Relaxed surfaces of HoCuSi (P63/mmc)

Miller indices refer to the conventional cell with roughly a = 4.1 Å, c = 7.4 Å. A slab's termination, or an adsorbate's site, needn't be the most stable one. Unless it was free, the lattice is the bulk crystal's, which may come from another functional.

A (10-12) slab (6 Cu, 6 Ho and 6 Si atoms), relaxed in RPBE:
18
Lattice="4.1626 0 0 0 10.4521 0 0 0 21.4299" pbc="T T F"
Cu 2.081 0.43 7.791
Si 0 5.792 7.81
Ho 2.081 7.811 8.02
Ho 0 2.687 8.365
Si 0 10.148 8.42
Cu 2.081 4.869 8.53
Cu 0 8.417 10.078
Si 2.081 3.247 10.342
Ho 2.081 0.253 10.715
Ho 0 5.479 10.715
Si 2.081 7.711 11.088
Cu 0 2.54 11.352
Cu 2.081 6.088 12.899
Si 0 0.81 13.01
Ho 0 8.27 13.065
Ho 2.081 3.147 13.41
Cu 2.081 0.076 13.639
Si 0 5.166 13.62

A (10-12) slab with H added as an adsorbate (12 Cu, 1 H, 12 Ho and 12 Si atoms), relaxed in RPBE with the first 20 atoms held:
37
Lattice="8.3251 0 0 0 10.4521 0 0 0 21.4299" pbc="T T F"
Cu 2.081 0.43 6.541
Cu 6.244 0.43 6.541
Si 0 5.792 6.56
Si 4.163 5.792 6.56
Ho 2.081 7.811 6.77
Ho 6.244 7.811 6.77
Ho 0 2.687 7.115
Ho 4.163 2.687 7.115
Si 0 10.148 7.17
Si 4.163 10.148 7.17
Cu 2.081 4.869 7.28
Cu 6.244 4.869 7.28
Cu 0 8.417 8.828
Cu 4.163 8.417 8.828
Si 2.081 3.247 9.092
Si 6.244 3.247 9.092
Ho 2.081 0.253 9.465
Ho 6.244 0.253 9.465
Ho 0 5.479 9.465
Ho 4.163 5.479 9.465
Si 2.081 7.7 9.814
Si 6.244 7.733 9.908
Cu 4.166 2.559 10.119
Cu 8.321 2.559 10.119
Cu 2.081 5.974 11.584
Si 0.034 0.795 11.744
Si 4.129 0.795 11.744
Cu 6.244 6.071 11.668
Ho 0.12 8.261 11.877
Ho 4.043 8.261 11.877
Ho 2.081 3.035 12.176
Ho 6.244 3.078 12.169
Cu 6.244 0.024 12.319
Si 4.165 5.09 12.342
Si 8.322 5.09 12.342
Cu 2.081 10.402 12.526
H 2.081 8.83 13.075

A (10-12) slab with H added as an adsorbate (12 Cu, 1 H, 12 Ho and 12 Si atoms), relaxed in RPBE with the first 20 atoms held:
37
Lattice="8.3251 0 0 0 10.4521 0 0 0 21.4299" pbc="T T F"
Cu 2.081 0.43 6.541
Cu 6.244 0.43 6.541
Si 0 5.792 6.56
Si 4.163 5.792 6.56
Ho 2.081 7.811 6.77
Ho 6.244 7.811 6.77
Ho 0 2.687 7.115
Ho 4.163 2.687 7.115
Si 0 10.148 7.17
Si 4.163 10.148 7.17
Cu 2.081 4.869 7.28
Cu 6.244 4.869 7.28
Cu 0 8.417 8.828
Cu 4.163 8.417 8.828
Si 2.081 3.247 9.092
Si 6.244 3.247 9.092
Ho 2.081 0.253 9.465
Ho 6.244 0.253 9.465
Ho 0 5.479 9.465
Ho 4.163 5.479 9.465
Si 2.081 7.682 9.768
Si 6.244 7.729 9.879
Cu 0.001 2.585 10.134
Cu 4.162 2.585 10.134
Si 0.004 0.794 11.74
Si 4.158 0.794 11.74
Cu 6.244 6.105 11.668
Ho 0.105 8.262 11.842
Ho 4.057 8.262 11.842
Cu 2.081 6.172 11.86
Ho 6.244 3.106 12.18
Ho 2.081 3.151 12.155
Si 4.19 5.095 12.326
Si 8.298 5.095 12.326
Cu 6.244 0.041 12.367
Cu 2.081 0.141 12.453
H 2.081 7.669 12.807

A (10-12) slab with CH3 added as an adsorbate (1 C, 12 Cu, 3 H, 12 Ho and 12 Si atoms), relaxed in RPBE with the first 20 atoms held:
40
Lattice="8.3251 0 0 0 10.4521 0 0 0 21.4299" pbc="T T F"
Cu 2.081 0.43 6.541
Cu 6.244 0.43 6.541
Si 0 5.792 6.56
Si 4.163 5.792 6.56
Ho 2.081 7.811 6.77
Ho 6.244 7.811 6.77
Ho 0 2.687 7.115
Ho 4.163 2.687 7.115
Si 0 10.148 7.17
Si 4.163 10.148 7.17
Cu 2.081 4.869 7.28
Cu 6.244 4.869 7.28
Cu 0 8.417 8.828
Cu 4.163 8.417 8.828
Si 2.081 3.247 9.092
Si 6.244 3.247 9.092
Ho 2.081 0.253 9.465
Ho 6.244 0.253 9.465
Ho 0 5.479 9.465
Ho 4.163 5.479 9.465
Si 2.081 7.702 9.826
Si 6.244 7.732 9.911
Cu 4.168 2.561 10.117
Cu 8.319 2.56 10.117
Cu 2.081 5.951 11.563
Si 0.041 0.784 11.73
Si 4.121 0.784 11.73
Cu 6.244 6.063 11.668
Ho 0.119 8.267 11.885
Ho 4.044 8.267 11.885
Ho 2.081 3.029 12.168
Ho 6.244 3.066 12.163
Cu 6.244 0.012 12.308
Si 4.168 5.074 12.338
Si 8.32 5.073 12.338
Cu 2.081 10.353 12.545
C 2.081 8.726 13.87
H 1.225 8.05 14.102
H 2.934 8.045 14.099
H 2.084 9.44 14.713

A (10-12) slab with CH3 added as an adsorbate (1 C, 12 Cu, 3 H, 12 Ho and 12 Si atoms), relaxed in RPBE with the first 20 atoms held:
40
Lattice="8.3251 0 0 0 10.4521 0 0 0 21.4299" pbc="T T F"
Cu 2.081 0.43 6.541
Cu 6.244 0.43 6.541
Si 0 5.792 6.56
Si 4.163 5.792 6.56
Ho 2.081 7.811 6.77
Ho 6.244 7.811 6.77
Ho 0 2.687 7.115
Ho 4.163 2.687 7.115
Si 0 10.148 7.17
Si 4.163 10.148 7.17
Cu 2.081 4.869 7.28
Cu 6.244 4.869 7.28
Cu 0 8.417 8.828
Cu 4.163 8.417 8.828
Si 2.081 3.247 9.092
Si 6.244 3.247 9.092
Ho 2.081 0.253 9.465
Ho 6.244 0.253 9.465
Ho 0 5.479 9.465
Ho 4.163 5.479 9.465
Si 2.08 7.729 9.841
Si 6.245 7.727 9.842
Cu 4.163 2.469 10.015
Cu 0 2.515 10.073
Cu 2.088 6.155 11.675
Cu 6.235 6.154 11.678
Si -0.001 0.907 11.824
Si 4.162 0.861 11.784
Ho 4.163 8.311 11.822
Ho 0 8.383 11.79
Ho 2.152 3.187 12.072
Ho 6.175 3.188 12.073
Cu 2.08 0.12 12.393
Cu 6.244 0.12 12.394
Si 0 5.347 12.405
Si 4.161 5.256 12.422
C 0.007 4.428 14.164
H 7.515 3.704 14.366
H 0.943 3.89 14.42
H 8.23 5.212 14.929
